Relaxed structures: Fm-3m InTe(100) on P42/nmc ZrO2(100)

6 cells of InTe(100) on 6 of ZrO2(100), with [011] along [021]; the film is strained by +1.5% and −4.0% in the plane and +1.0% along its normal. The learned potential PET-MAD placed the film on the substrate, for up to three pairs of terminations. DFT then relaxed up to 6 Å on each side of the interface, with the rest of the substrate held and the rest of the film rigid, and the same atoms of each slab alone.

The interface (24 In, 132 O, 24 Te and 66 Zr atoms), relaxed in r2SCAN+rVV10:
246
Lattice="7.1917 5.2012 0 -7.1917 10.4024 0 0 0 44.8" pbc="T T F"
O -1.799 6.178 7.114
O 1.797 6.178 7.114
O 5.393 6.178 7.114
O -5.395 11.379 7.114
O -1.799 11.379 7.114
O 1.797 11.379 7.114
O -1.799 3.429 7.169
O 1.797 3.429 7.169
O -5.395 8.63 7.169
O -1.799 8.63 7.169
O 1.797 8.63 7.169
O -1.799 13.831 7.169
Zr 0 2.107 7.453
Zr -3.596 7.309 7.453
Zr 0 7.309 7.453
Zr 3.595 7.309 7.453
Zr -3.596 12.51 7.453
Zr 0 12.51 7.453
Zr -1.797 4.759 8.719
Zr 1.799 4.759 8.719
Zr 5.394 4.759 8.719
Zr -5.393 9.96 8.719
Zr -1.797 9.96 8.719
Zr 1.799 9.96 8.719
O 0.001 0.749 8.973
O -0.001 3.389 9.006
O 3.594 3.389 9.006
O -3.594 5.951 8.973
O 0.001 5.95 8.973
O 3.597 5.951 8.973
O -3.597 8.59 9.006
O -0.001 8.59 9.006
O 3.594 8.59 9.006
O -3.594 11.152 8.973
O 0.001 11.152 8.973
O -0.001 13.791 9.006
O -1.8 4.185 10.782
O 1.795 4.185 10.782
O 5.391 4.185 10.782
O -5.396 9.386 10.782
O -1.8 9.386 10.782
O 1.795 9.387 10.782
O 1.799 1.598 10.937
Zr 0.003 2.546 10.94
O -1.797 6.799 10.937
O 1.799 6.799 10.937
O 5.394 6.799 10.937
Zr -3.593 7.747 10.94
Zr 0.003 7.747 10.94
Zr 3.598 7.747 10.94
O -1.797 12 10.937
O 1.799 12 10.937
Zr -3.593 12.949 10.94
Zr 0.003 12.949 10.94
O 0 1.041 12.624
O 0 3.642 12.624
O 3.596 3.642 12.624
Zr -1.798 5.201 12.624
Zr 1.798 5.201 12.624
Zr 5.394 5.201 12.624
O -3.596 6.242 12.624
O 0 6.242 12.624
O 3.596 6.242 12.624
O -3.596 8.843 12.624
O 0 8.843 12.624
O 3.596 8.843 12.624
Zr -5.394 10.402 12.624
Zr -1.798 10.402 12.624
Zr 1.798 10.402 12.624
O -3.596 11.443 12.624
O 0 11.443 12.624
O 0 14.044 12.624
O 1.798 1.559 14.422
Zr 0 2.601 14.422
Zr 3.596 2.601 14.422
O -1.798 4.16 14.422
O 1.798 4.16 14.422
O 5.394 4.16 14.422
O -1.798 6.761 14.422
O 1.798 6.761 14.422
O 5.394 6.761 14.422
Zr -3.596 7.802 14.422
Zr 0 7.802 14.422
Zr 3.596 7.802 14.422
O -5.394 9.361 14.422
O -1.798 9.361 14.422
O 1.798 9.361 14.422
O -1.798 11.962 14.422
O 1.798 11.962 14.422
Zr 0 13.003 14.422
O 0 1.041 16.22
O 0 3.642 16.22
O 3.596 3.642 16.22
Zr -1.798 5.201 16.22
Zr 1.798 5.201 16.22
Zr 5.394 5.201 16.22
O -3.596 6.242 16.22
O 0 6.242 16.22
O 3.596 6.242 16.22
O -3.596 8.843 16.22
O 0 8.843 16.22
O 3.596 8.843 16.22
Zr -5.394 10.402 16.22
Zr -1.798 10.402 16.22
Zr 1.798 10.402 16.22
O -3.596 11.443 16.22
O 0 11.443 16.22
O 0 14.044 16.22
O 1.798 1.559 18.018
Zr 0 2.601 18.018
Zr 3.596 2.601 18.018
O -1.798 4.16 18.018
O 1.798 4.16 18.018
O 5.394 4.16 18.018
O -1.798 6.761 18.018
O 1.798 6.761 18.018
O 5.394 6.761 18.018
Zr -3.596 7.802 18.018
Zr 0 7.802 18.018
Zr 3.596 7.802 18.018
O -5.394 9.361 18.018
O -1.798 9.361 18.018
O 1.798 9.361 18.018
O -1.798 11.962 18.018
O 1.798 11.962 18.018
Zr 0 13.003 18.018
O 0 1.041 19.816
O 0 3.642 19.816
O 3.596 3.642 19.816
Zr -1.798 5.201 19.816
Zr 1.798 5.201 19.816
Zr 5.394 5.201 19.816
O -3.596 6.242 19.816
O 0 6.242 19.816
O 3.596 6.242 19.816
O -3.596 8.843 19.816
O 0 8.843 19.816
O 3.596 8.843 19.816
Zr -5.394 10.402 19.816
Zr -1.798 10.402 19.816
Zr 1.798 10.402 19.816
O -3.596 11.443 19.816
O 0 11.443 19.816
O 0 14.044 19.816
O -1.798 6.78 21.549
Zr -3.593 7.76 21.548
Zr 3.589 7.768 21.542
O -1.794 11.991 21.539
O 1.799 11.991 21.529
Zr -3.593 12.964 21.548
Zr 0.013 12.954 21.54
O 1.791 1.572 21.61
Zr 0 2.584 21.571
O -1.748 4.167 21.64
O 1.795 4.182 21.627
O 5.344 4.181 21.63
O 1.809 6.774 21.582
O 5.39 6.774 21.594
Zr 0.002 7.77 21.552
O -5.382 9.378 21.625
O -1.772 9.383 21.62
O 1.751 9.381 21.629
O 3.566 3.573 23.424
O -3.622 6.126 23.394
O 0.001 6.125 23.395
O -3.532 8.761 23.396
O -0.04 8.752 23.43
O 3.548 8.778 23.36
O -3.526 11.335 23.407
O 0.003 11.352 23.427
O -0.036 13.982 23.369
O -0.058 0.948 23.475
O 0.102 3.538 23.47
Zr 5.394 5.008 23.544
O 3.598 6.163 23.502
Zr -1.827 4.997 23.579
Zr 1.776 4.99 23.592
Zr -5.382 10.217 23.556
Zr -1.766 10.185 23.562
Zr 1.795 10.153 23.62
Zr -3.62 7.54 25.019
Zr 0.002 7.503 25.045
Zr 3.557 7.596 25.041
Zr -3.601 12.741 25.015
Zr 0.103 12.79 25.013
Zr -0.043 2.321 25.106
O -1.862 3.649 25.099
O -5.397 8.933 25.132
O -5.361 11.708 25.07
O -1.813 6.465 25.159
O 1.825 8.855 25.204
O 1.816 11.619 25.221
O 1.719 6.35 25.271
O -1.808 9.029 25.313
O -1.775 11.646 25.299
O -1.757 14.205 25.256
O 1.841 3.774 25.365
O 5.401 6.378 25.382
In -2.091 10.358 27.107
In 5.416 4.958 27.164
In 1.804 4.691 27.298
In 3.449 10.088 27.946
Te 0.697 0.698 28.009
Te -0.741 4.016 28.14
Te 3.386 6.833 28.11
Te -3.482 8.011 28.053
Te -3.328 13.005 28.072
In 0.674 13.28 28.115
In -0.463 7.167 28.179
Te 0.415 10.188 28.252
In -5.872 11.244 31.033
Te 0.721 13.354 31.13
In -1.022 4.156 31.247
Te -0.456 7.221 31.154
Te 3.18 9.908 31.167
In 0.096 10.312 31.248
In 2.599 6.841 31.362
In -3.458 7.734 31.406
Te -2.867 10.709 31.386
In -2.302 13.752 31.373
Te 1.924 3.842 31.467
Te 5.573 6.403 31.557
Te -1.044 4.235 34.501
Te 2.551 6.836 34.501
Te -3.442 7.703 34.501
Te 0.154 10.304 34.501
Te -5.839 11.17 34.501
Te -2.243 13.771 34.501
In 1.951 3.802 34.702
In 5.547 6.403 34.702
In -0.446 7.27 34.702
In 3.15 9.87 34.702
In -2.843 10.737 34.702
In 0.753 13.338 34.702
In -1.043 4.239 37.516
In 2.553 6.84 37.516
In -3.441 7.707 37.516
In 0.155 10.308 37.516
In -5.838 11.174 37.516
In -2.242 13.775 37.516
Te 1.954 3.805 37.833
Te 5.55 6.406 37.833
Te -0.443 7.273 37.833
Te 3.152 9.873 37.833
Te -2.841 10.74 37.833
Te 0.755 13.341 37.833

The strained slab of Fm-3m InTe(100) alone (24 In and 24 Te atoms), relaxed in r2SCAN+rVV10:
48
Lattice="7.1917 5.2012 0 -7.1917 10.4024 0 0 0 23.04" pbc="T T F"
Te -0.985 4.288 6.603
Te 2.503 6.79 6.603
Te -3.383 7.755 6.603
Te 0.106 10.258 6.603
Te -5.78 11.221 6.604
Te -2.291 13.725 6.603
In 5.553 6.405 6.9
In 3.156 9.873 6.9
In 0.759 13.341 6.901
In 1.957 3.804 7.011
In -0.44 7.273 7.011
In -2.838 10.74 7.012
In -1.048 4.228 9.734
In 2.563 6.848 9.734
In -3.446 7.696 9.734
In 0.165 10.316 9.735
In -5.844 11.164 9.736
In -2.232 13.783 9.735
Te 5.551 6.405 9.942
Te 3.155 9.873 9.942
Te 0.757 13.34 9.942
Te 1.956 3.805 9.982
Te -0.442 7.272 9.981
Te -2.839 10.739 9.982
Te -1.043 4.245 13.064
Te 2.553 6.845 13.064
Te -3.44 7.712 13.064
Te 0.155 10.313 13.064
Te -5.838 11.18 13.064
Te -2.242 13.78 13.064
In 1.952 3.812 13.265
In 5.548 6.412 13.265
In -0.445 7.279 13.265
In 3.151 9.88 13.265
In -2.842 10.746 13.265
In 0.754 13.347 13.265
In -1.042 4.249 16.08
In 2.554 6.849 16.08
In -3.439 7.716 16.08
In 0.157 10.317 16.08
In -5.836 11.184 16.08
In -2.241 13.784 16.08
Te 1.955 3.815 16.396
Te 5.551 6.415 16.396
Te -0.442 7.282 16.396
Te 3.154 9.883 16.396
Te -2.839 10.75 16.396
Te 0.756 13.35 16.396
